Relaxed structures from a DFT study of AlF adsorbed on Mo(321)

They can include metastable forms and reference structures, such as a clean host or a free molecule. Learned potentials proposed many of the starting structures, and made any amorphous part.

A slab (AlFMo66), relaxed in rev-vdW-DF2 with the first 30 atoms held:
68
Lattice="9.9571 0 0 -1.9914 11.1768 0 0 0 25" pbc="T T F"
Mo 0 0 6
Mo 7.966 1.863 6
Mo 5.974 3.726 6
Mo 3.983 5.588 6
Mo 1.991 7.451 6
Mo 0 9.314 6
Mo 2.987 0.532 6.841
Mo 0.996 2.395 6.841
Mo 8.961 4.258 6.841
Mo 6.97 6.121 6.841
Mo 4.978 7.983 6.841
Mo 2.987 9.846 6.841
Mo 5.974 1.065 7.683
Mo 3.983 2.927 7.683
Mo 1.991 4.79 7.683
Mo 0 6.653 7.683
Mo 7.966 8.516 7.683
Mo 5.974 10.379 7.683
Mo 8.961 1.597 8.525
Mo 6.97 3.46 8.525
Mo 4.978 5.322 8.525
Mo 2.987 7.185 8.525
Mo 0.996 9.048 8.525
Mo -0.996 10.911 8.525
Mo 3.983 0.266 9.366
Mo 1.991 2.129 9.366
Mo 0 3.992 9.366
Mo 7.966 5.854 9.366
Mo 5.974 7.717 9.366
Mo 3.983 9.58 9.366
Mo 6.99 0.791 10.216
Mo 4.997 2.653 10.226
Mo 3.01 4.507 10.217
Mo 1.014 6.375 10.203
Mo -0.974 8.241 10.215
Mo 6.99 10.109 10.213
Mo 0.041 1.308 11.07
Mo 8.006 3.168 11.07
Mo 6.014 5.025 11.07
Mo 4.02 6.889 11.059
Mo 2.033 8.761 11.066
Mo 0.042 10.624 11.066
Mo 3.023 1.839 11.918
Mo 1.038 3.692 11.909
Mo -0.978 5.57 11.899
Mo 7.019 7.443 11.888
Mo 5.016 9.297 11.914
Mo 3.029 11.14 11.915
Mo 1.97 6.114 12.705
Mo 8 0.525 12.771
Mo 6.001 2.369 12.783
Mo 4.006 4.234 12.82
Mo 0.014 7.994 12.753
Mo 7.986 9.84 12.771
Mo 0.971 1.096 13.494
Mo 8.949 2.949 13.487
Mo 6.948 4.789 13.489
Mo 5.004 6.664 13.489
Mo 2.954 8.51 13.547
Mo 0.971 10.384 13.484
Mo 3.953 1.558 14.239
Mo -0.028 5.339 14.192
Mo 7.95 7.184 14.213
Mo 5.949 9.037 14.228
Mo 3.969 10.875 14.231
Mo 2.03 3.398 14.31
Al 3.09 5.902 15.061
F 2.502 4.696 16.211
